Relaxed structures from a DFT study of the reaction NH3(g) → NH2* + H* (dissociative adsorption; NH2 goes to the Al rest atom and H to the Al adatom) at an adatom and the nearest rest atom (bare Al and bare Al) on clean AlN(0001)-2×2 with Al adatoms

They can include metastable forms, forms that only their symmetry keeps from distorting, and reference structures, such as a clean host or a free molecule. Many lattices were held, and may come from another functional. Learned potentials proposed many of the starting structures, and made any amorphous part.

A slab (51 Al, 3 B, 9 F, 12 H and 49 N atoms), relaxed in r2SCAN+rVV10 with the first 45 atoms held:
124
Lattice="10.7519 0 0 -5.3759 9.3114 0 0 0 27.5" pbc="T T F"
F 3.006 1.156 6
F 8.248 2.026 6
F -0.502 3.026 6
F -2.37 4.259 6
F 2.872 5.129 6
F 4.874 6.13 6
F 3.006 7.363 6
F -2.504 8.233 6
F -0.502 9.234 6
B 3.584 0 6.457
B -1.792 3.104 6.457
B 3.584 6.208 6.457
H 8.96 0 6.987
H 0.896 1.552 6.987
H 6.272 1.552 6.987
H 3.584 3.104 6.987
H 0.896 4.656 6.987
H 6.272 4.656 6.987
H -1.792 6.208 6.987
H -4.48 7.76 6.987
H 0.896 7.76 6.987
N 3.584 0 7.997
N 8.96 0 7.997
N 0.896 1.552 7.997
N 6.272 1.552 7.997
N -1.792 3.104 7.997
N 3.584 3.104 7.997
N 0.896 4.656 7.997
N 6.272 4.656 7.997
N -1.792 6.208 7.997
N 3.584 6.208 7.997
N -4.48 7.76 7.997
N 0.896 7.76 7.997
Al 1.792 0 8.585
Al 7.168 0 8.585
Al -0.896 1.552 8.585
Al 4.48 1.552 8.585
Al 1.792 3.104 8.585
Al 7.168 3.104 8.585
Al -0.896 4.656 8.585
Al 4.48 4.656 8.585
Al -3.584 6.208 8.585
Al 1.792 6.208 8.585
Al -0.896 7.76 8.585
Al 4.48 7.76 8.585
N 1.782 0.004 10.469
N -0.887 1.546 10.469
N 4.483 1.559 10.471
N 1.79 3.1 10.462
N 7.16 3.107 10.471
N 4.487 4.648 10.471
N -0.892 4.662 10.471
N 1.782 6.209 10.47
N 7.166 6.206 10.464
N -0.889 7.754 10.471
N 4.484 7.767 10.471
N 1.792 9.309 10.464
Al 3.579 -0.001 11.073
Al 8.964 0.006 11.09
Al 0.896 1.551 11.111
Al 6.273 1.554 11.086
Al 3.58 3.105 11.09
Al 8.962 3.099 11.073
Al 0.899 4.653 11.09
Al 6.271 4.654 11.102
Al -1.791 6.21 11.086
Al 3.583 6.206 11.068
Al -4.477 7.766 11.09
Al 0.895 7.758 11.101
N 3.58 6.202 12.949
N 8.96 0.009 12.963
N 6.279 1.55 12.959
N 0.897 1.553 13.005
N 3.574 3.107 12.964
N 8.961 3.094 12.955
N 0.904 4.648 12.964
N 6.272 4.656 12.998
N -1.797 6.213 12.959
N -4.472 7.764 12.964
N 0.897 7.76 12.997
N -1.801 9.308 12.954
Al 7.18 0.012 13.585
Al 4.478 1.55 13.557
Al 9.85 1.553 13.616
Al 1.795 3.109 13.622
Al 7.181 3.09 13.58
Al -0.896 4.653 13.556
Al 4.461 4.654 13.58
Al -3.579 6.224 13.586
Al 1.799 6.19 13.58
Al -0.914 7.764 13.58
Al 4.479 7.758 13.556
Al -3.58 9.306 13.617
N 4.486 1.551 15.393
N -0.9 4.661 15.392
N 4.475 7.752 15.392
N 7.179 0.006 15.481
N 9.844 1.551 15.515
N 1.797 3.114 15.519
N 7.178 3.095 15.478
N 4.467 4.651 15.478
N -3.583 6.219 15.482
N 1.792 6.194 15.478
N -0.908 7.766 15.477
N -3.577 9.301 15.516
Al 6.271 4.654 15.925
Al 0.895 7.759 15.928
Al 3.607 0.024 16.146
Al 0.895 1.55 16.083
Al 6.265 1.55 16.135
Al -1.783 3.134 16.148
Al 3.605 3.08 16.148
Al 0.863 4.663 16.147
Al -1.788 6.202 16.134
Al 3.586 6.213 16.136
Al 6.24 7.752 16.148
Al 3.594 9.279 16.146
N 0.895 1.554 18.034
Al 4.566 1.557 17.956
Al -0.945 4.728 17.956
Al 4.442 7.684 17.956
H 0.121 0.975 18.378
H 1.783 1.175 18.379
H 0.779 2.514 18.374

A slab (51 Al, 3 B, 9 F, 12 H and 49 N atoms), relaxed in r2SCAN+rVV10 with the first 45 atoms held:
124
Lattice="10.7519 0 0 -5.3759 9.3114 0 0 0 27.5" pbc="T T F"
F 3.006 1.156 6
F 8.248 2.026 6
F -0.502 3.026 6
F -2.37 4.259 6
F 2.872 5.129 6
F 4.874 6.13 6
F 3.006 7.363 6
F -2.504 8.233 6
F -0.502 9.234 6
B 3.584 0 6.457
B -1.792 3.104 6.457
B 3.584 6.208 6.457
H 8.96 0 6.987
H 0.896 1.552 6.987
H 6.272 1.552 6.987
H 3.584 3.104 6.987
H 0.896 4.656 6.987
H 6.272 4.656 6.987
H -1.792 6.208 6.987
H -4.48 7.76 6.987
H 0.896 7.76 6.987
N 3.584 0 7.997
N 8.96 0 7.997
N 0.896 1.552 7.997
N 6.272 1.552 7.997
N -1.792 3.104 7.997
N 3.584 3.104 7.997
N 0.896 4.656 7.997
N 6.272 4.656 7.997
N -1.792 6.208 7.997
N 3.584 6.208 7.997
N -4.48 7.76 7.997
N 0.896 7.76 7.997
Al 1.792 0 8.585
Al 7.168 0 8.585
Al -0.896 1.552 8.585
Al 4.48 1.552 8.585
Al 1.792 3.104 8.585
Al 7.168 3.104 8.585
Al -0.896 4.656 8.585
Al 4.48 4.656 8.585
Al -3.584 6.208 8.585
Al 1.792 6.208 8.585
Al -0.896 7.76 8.585
Al 4.48 7.76 8.585
N 1.785 0.005 10.469
N 7.167 -0.001 10.466
N -0.888 1.547 10.466
N 4.483 1.559 10.476
N 1.792 3.1 10.461
N 7.159 3.105 10.473
N 4.488 4.645 10.472
N -0.894 4.661 10.47
N 1.781 6.209 10.468
N 7.166 6.206 10.464
N -0.89 7.758 10.472
N 4.484 7.768 10.467
Al 3.579 0.002 11.082
Al 8.966 0.008 11.09
Al 0.893 1.551 11.108
Al 6.272 1.554 11.093
Al 3.58 3.103 11.095
Al 8.961 3.098 11.076
Al 0.897 4.651 11.086
Al 6.273 4.653 11.103
Al -1.789 6.211 11.084
Al 3.584 6.206 11.06
Al -4.478 7.767 11.086
Al 0.896 7.758 11.099
N 3.583 6.199 12.937
N 3.577 0.004 12.975
N 8.963 0.011 12.96
N 0.89 1.553 12.992
N 6.277 1.551 12.974
N 3.573 3.104 12.975
N 8.959 3.094 12.959
N 0.898 4.644 12.954
N 6.278 4.657 13.002
N -1.792 6.22 12.954
N -4.475 7.767 12.954
N 0.9 7.756 12.994
Al 4.478 7.757 13.549
Al 1.778 0.002 13.616
Al 7.188 0.005 13.579
Al -0.898 1.553 13.634
Al 4.481 1.558 13.577
Al 1.777 3.102 13.623
Al 7.186 3.091 13.591
Al -0.899 4.655 13.556
Al 4.463 4.658 13.571
Al -3.573 6.236 13.574
Al 1.803 6.179 13.565
Al -0.906 7.762 13.58
N 4.485 1.556 15.448
N -0.912 4.672 15.386
N 4.475 7.745 15.379
N 9.841 1.553 15.523
N 1.773 3.115 15.505
N 7.169 3.096 15.501
N 4.477 4.648 15.47
N -3.573 6.239 15.463
N 1.803 6.17 15.455
N -0.89 7.781 15.491
N -3.588 9.301 15.505
N 1.814 9.295 15.474
Al 6.284 4.683 15.892
Al 0.925 7.725 15.915
Al 3.572 0.019 16.037
Al 6.309 1.517 16.122
Al 3.549 3.118 16.104
Al 0.851 4.657 16.145
Al 3.59 6.213 16.138
Al 6.231 7.757 16.143
Al 0.891 1.553 16.221
Al -1.768 3.134 16.166
Al -1.788 6.207 16.151
Al 3.616 9.279 16.156
H 3.829 0.224 17.711
N 1.21 1.542 18
Al 4.615 1.784 17.959
Al -0.928 4.728 17.967
Al 4.44 7.687 17.958
H 1.108 2.403 18.523
H 0.873 0.774 18.567

A slab (51 Al, 3 B, 9 F, 12 H and 49 N atoms), relaxed in r2SCAN+rVV10 with the first 45 atoms held:
124
Lattice="10.7519 0 0 -5.3759 9.3114 0 0 0 27.5" pbc="T T F"
F 3.006 1.156 6
F 8.248 2.026 6
F -0.502 3.026 6
F -2.37 4.259 6
F 2.872 5.129 6
F 4.874 6.13 6
F 3.006 7.363 6
F -2.504 8.233 6
F -0.502 9.234 6
B 3.584 0 6.457
B -1.792 3.104 6.457
B 3.584 6.208 6.457
H 8.96 0 6.987
H 0.896 1.552 6.987
H 6.272 1.552 6.987
H 3.584 3.104 6.987
H 0.896 4.656 6.987
H 6.272 4.656 6.987
H -1.792 6.208 6.987
H -4.48 7.76 6.987
H 0.896 7.76 6.987
N 3.584 0 7.997
N 8.96 0 7.997
N 0.896 1.552 7.997
N 6.272 1.552 7.997
N -1.792 3.104 7.997
N 3.584 3.104 7.997
N 0.896 4.656 7.997
N 6.272 4.656 7.997
N -1.792 6.208 7.997
N 3.584 6.208 7.997
N -4.48 7.76 7.997
N 0.896 7.76 7.997
Al 1.792 0 8.585
Al 7.168 0 8.585
Al -0.896 1.552 8.585
Al 4.48 1.552 8.585
Al 1.792 3.104 8.585
Al 7.168 3.104 8.585
Al -0.896 4.656 8.585
Al 4.48 4.656 8.585
Al -3.584 6.208 8.585
Al 1.792 6.208 8.585
Al -0.896 7.76 8.585
Al 4.48 7.76 8.585
N 1.782 0.004 10.469
N -0.887 1.546 10.469
N 4.483 1.559 10.471
N 1.79 3.1 10.462
N 7.16 3.107 10.471
N 4.487 4.648 10.47
N -0.892 4.662 10.471
N 1.782 6.209 10.471
N 7.166 6.206 10.464
N -0.889 7.754 10.471
N 4.484 7.767 10.471
N 1.792 9.309 10.464
Al 3.579 -0.001 11.073
Al 8.964 0.006 11.09
Al 0.896 1.551 11.112
Al 6.273 1.553 11.086
Al -1.79 3.099 11.073
Al 3.58 3.105 11.09
Al 0.899 4.653 11.091
Al 6.271 4.654 11.101
Al -1.791 6.21 11.086
Al 3.583 6.205 11.068
Al -4.477 7.766 11.09
Al 0.895 7.758 11.101
N 3.581 6.202 12.949
N 8.96 0.009 12.964
N 0.897 1.553 13.006
N 6.279 1.55 12.959
N 3.574 3.107 12.964
N 8.962 3.094 12.955
N 0.904 4.648 12.964
N 6.272 4.656 12.997
N -1.797 6.213 12.959
N -4.472 7.764 12.964
N 0.897 7.76 12.997
N -1.801 9.308 12.955
Al 7.18 0.013 13.585
Al 4.478 1.55 13.556
Al 9.849 1.553 13.618
Al 1.795 3.109 13.623
Al 7.181 3.091 13.579
Al -0.896 4.653 13.556
Al 4.462 4.653 13.579
Al -3.579 6.224 13.585
Al 1.799 6.19 13.58
Al -0.914 7.764 13.579
Al 4.479 7.758 13.556
Al -3.58 9.306 13.618
N 4.487 1.551 15.393
N -0.9 4.661 15.392
N 4.476 7.752 15.392
N 7.178 0.006 15.481
N 9.843 1.552 15.517
N 1.799 3.114 15.521
N 7.18 3.097 15.477
N 4.468 4.649 15.478
N -3.585 6.22 15.481
N 1.793 6.194 15.478
N -0.908 7.764 15.477
N -3.578 9.299 15.517
Al 6.271 4.654 15.927
Al 0.895 7.758 15.925
Al 3.607 0.023 16.149
Al 0.896 1.551 16.081
Al 6.266 1.553 16.133
Al -1.783 3.136 16.147
Al 3.608 3.078 16.147
Al 0.864 4.664 16.15
Al -1.79 6.201 16.133
Al 3.588 6.212 16.134
Al 6.238 7.751 16.147
Al 3.593 9.279 16.148
Al 4.573 1.548 17.958
N 0.898 1.552 18.029
Al -0.939 4.737 17.958
Al 4.431 7.683 17.958
H 0.661 0.613 18.37
H 1.83 1.816 18.367
H 0.204 2.227 18.369
